Relaxed structures: Pnma NdScO3(001) on Amm2 BaTiO3(010)

1 cell of NdScO3(001) on 2 of BaTiO3(010), with [100] along [001]; the film is strained by −0.8% and −1.9% in the plane and +1.3% along its normal. The learned potential PET-MAD placed the film on the substrate, for up to three pairs of terminations. DFT then relaxed up to 6 Å on each side of the interface, with the rest of the substrate held and the rest of the film rigid, and the same atoms of each slab alone.

The interface (14 Ba, 14 Nd, 84 O, 14 Sc and 14 Ti atoms), relaxed in r2SCAN+rVV10:
140
Lattice="0 5.6833 0 -7.9432 0 0 0 0 53.76" pbc="T T F"
O -5.959 1.417 7.386
O -1.988 1.417 7.386
Ba -7.94 0.006 8.446
Ba -3.968 0.006 8.446
O -3.977 3.015 8.543
O -0.005 3.015 8.543
Ti -5.948 2.628 8.629
Ti -1.976 2.628 8.629
O -5.961 4.432 9.929
O -1.989 4.432 9.929
O -5.957 1.513 10.049
O -1.985 1.513 10.049
O -3.975 0.065 11.378
O -0.003 0.065 11.378
Ba -7.94 2.854 11.428
Ba -3.969 2.854 11.428
Ti -5.951 5.599 11.375
Ti -1.98 5.599 11.375
O -5.957 1.513 12.839
O -1.986 1.513 12.839
O -5.957 4.354 12.792
O -1.986 4.354 12.792
Ba -3.972 0.007 14.232
Ba 0 0.007 14.232
Ti -5.957 2.783 14.232
Ti -1.986 2.783 14.232
O -3.972 2.919 14.232
O 0 2.919 14.232
O -5.957 1.513 15.626
O -1.986 1.513 15.626
O -5.957 4.354 15.673
O -1.986 4.354 15.673
O -3.972 0.078 17.067
O 0 0.078 17.067
Ba -3.972 2.849 17.067
Ba 0 2.849 17.067
Ti -5.957 5.625 17.067
Ti -1.986 5.625 17.067
O -5.957 1.513 18.507
O -1.986 1.513 18.507
O -5.957 4.354 18.461
O -1.986 4.354 18.461
Ba -3.972 0.007 19.901
Ba 0 0.007 19.901
Ti -5.957 2.783 19.901
Ti -1.986 2.783 19.901
O -3.972 2.919 19.901
O 0 2.919 19.901
O -5.947 1.514 21.288
O -1.985 1.514 21.288
O -5.942 4.359 21.353
O -1.986 4.36 21.354
O -7.912 0.069 22.701
Ba -3.984 2.855 22.718
Ba -0.012 2.868 22.734
Ti -6.018 5.65 22.741
Ti -2.033 5.65 22.744
O -3.938 0.074 22.764
O -5.999 1.519 24.144
O -1.925 1.517 24.141
O -5.983 4.37 24.162
O -1.945 4.37 24.163
O -3.96 2.875 25.448
Ba -0.011 0.062 25.518
Ba -3.98 5.663 25.541
Ti -5.936 2.818 25.591
Ti -2.056 2.817 25.586
O -7.924 2.942 25.78
O -5.806 1.474 26.878
O -2.124 1.472 26.878
O -5.7 4.079 27.147
O -2.229 4.078 27.153
O 0 5.451 28.082
Nd -3.969 2.713 28.282
Nd -0.002 3.076 28.255
Sc -5.99 0.082 28.468
Sc -1.951 0.083 28.477
O -3.971 0.332 28.86
O -6.426 1.811 29.545
O -1.513 1.815 29.545
O -6.27 4.7 30.166
O -1.681 4.705 30.188
O -3.968 3.126 30.558
Nd 0 0.375 31.149
Sc -5.956 2.939 31.211
Sc -1.983 2.928 31.233
Nd -3.971 5.484 31.271
O -7.937 2.721 31.825
O -2.437 1.227 32.348
O -5.479 1.28 32.384
O -2.417 4.041 32.925
O -5.545 4.132 32.864
O -7.94 5.575 33.436
Sc -5.936 0.083 34.039
Sc -1.965 0.083 34.037
Nd -3.983 2.678 33.975
Nd -7.893 3.173 34.103
O -3.936 0.268 34.639
O -6.333 1.717 35.215
O -1.52 1.813 35.154
O -6.33 4.559 35.684
O -1.517 4.652 35.743
O -3.936 3.106 36.26
Nd -7.892 0.332 36.797
Sc -5.938 2.926 36.861
Sc -1.966 2.926 36.862
Nd -3.981 5.519 36.924
O -7.941 2.735 37.463
O -2.41 1.196 37.973
O -5.544 1.29 38.036
O -5.545 4.132 38.51
O -2.417 4.041 38.57
O -7.94 5.575 39.082
Nd -3.983 2.678 39.621
Sc -5.936 0.083 39.684
Sc -1.965 0.083 39.682
Nd -7.893 3.173 39.748
O -3.936 0.268 40.285
O -1.52 1.813 40.799
O -6.333 1.717 40.861
O -6.368 4.574 41.341
O -1.512 4.63 41.372
O -3.937 3.101 41.973
Nd -7.9 0.282 42.544
Sc -1.958 2.944 42.531
Sc -5.911 2.934 42.55
Nd -3.934 5.531 42.578
O -7.908 2.692 43.104
O -2.27 1.181 43.617
O -5.571 1.195 43.653
O -5.594 4.171 44.186
O -2.285 4.163 44.189
O -7.909 5.575 45.275
Sc -5.841 0.312 45.401
Sc -2.032 0.308 45.38
Nd -7.913 3.078 45.406
Nd -3.941 3.1 45.604
O -3.935 5.47 46.021
O -6.006 2.116 46.289
O -1.876 2.108 46.273

The strained slab of Pnma NdScO3(001) alone (14 Nd, 42 O and 14 Sc atoms), relaxed in r2SCAN+rVV10:
70
Lattice="0 5.6833 0 -7.9432 0 0 0 0 32" pbc="T T F"
O -5.856 3.711 6.685
O -2.053 3.718 6.698
O -7.934 0.386 6.863
Nd -7.928 2.682 7.272
Nd -3.954 2.715 7.536
Sc -6.036 5.524 7.535
Sc -1.889 5.528 7.553
O -3.961 0.301 7.718
O -6.316 1.684 8.723
O -1.601 1.696 8.72
O -6.332 4.696 9.293
O -1.636 4.713 9.331
O -3.965 3.193 9.741
Nd -7.939 0.384 10.308
Sc -5.969 2.937 10.338
Sc -1.963 2.928 10.363
Nd -3.971 5.542 10.376
O -7.933 2.722 10.957
O -2.453 1.243 11.498
O -5.464 1.295 11.531
O -5.541 4.143 12.003
O -2.413 4.052 12.064
O -7.936 5.586 12.575
Nd -3.979 2.689 13.114
Sc -5.932 0.094 13.178
Sc -1.961 0.094 13.176
Nd -7.889 3.183 13.242
O -3.932 0.279 13.778
O -1.516 1.824 14.293
O -6.329 1.728 14.354
O -6.325 4.569 14.823
O -1.513 4.663 14.882
O -3.931 3.117 15.399
Nd -7.887 0.342 15.936
Sc -5.934 2.937 16
Sc -1.962 2.937 16
Nd -3.976 5.53 16.062
O -7.937 2.745 16.602
O -2.405 1.207 17.111
O -5.54 1.301 17.174
O -5.541 4.143 17.648
O -2.413 4.052 17.709
O -7.936 5.586 18.22
Sc -5.932 0.094 18.823
Sc -1.961 0.094 18.821
Nd -3.979 2.689 18.76
Nd -7.889 3.183 18.887
O -3.932 0.279 19.423
O -1.516 1.824 19.938
O -6.329 1.728 20
O -6.364 4.585 20.48
O -1.508 4.641 20.511
O -3.933 3.112 21.111
Nd -7.895 0.293 21.683
Sc -5.907 2.945 21.689
Sc -1.953 2.955 21.669
Nd -3.93 5.542 21.717
O -7.903 2.703 22.243
O -5.567 1.206 22.792
O -2.266 1.192 22.755
O -5.589 4.182 23.325
O -2.28 4.174 23.328
O -7.905 5.586 24.414
Sc -5.837 0.323 24.539
Sc -2.027 0.318 24.519
Nd -7.908 3.089 24.544
Nd -3.937 3.111 24.743
O -3.931 5.48 25.16
O -6.002 2.127 25.428
O -1.871 2.119 25.412
